Relaxed point defects in NiNb3Si3 (Immm)

Each is one defect in a periodic cell, named by the atoms that it adds and removes. Nearby atoms may have rearranged, and its site needn't be the most stable one. Unless it was free, the lattice is the bulk crystal's, which may come from another functional.

One interstitial He atom (HeNb6Ni2Si6), relaxed in r2SCAN with the lattice free:
15
Lattice="0 -5.0802 -0.0001 3.8684 7.6202 5.4339 -3.8678 -7.6203 5.4341" pbc="T T T"
Si 0.088 -3.749 1.764
Si 0.088 -1.337 1.764
Nb -1.448 -7.623 3.592
Ni 0.088 -0.003 3.598
Nb 1.625 2.537 3.592
He -3.775 -7.623 5.421
Nb -2.221 -5.083 5.421
Si 0.088 -3.736 5.42
Si 0.088 -1.35 5.42
Nb 2.398 -0.003 5.42
Nb -1.447 -7.623 7.249
Ni 0.088 -0.003 7.243
Nb 1.625 2.537 7.249
Si 0.089 -3.749 9.077
Si 0.089 -1.337 9.077
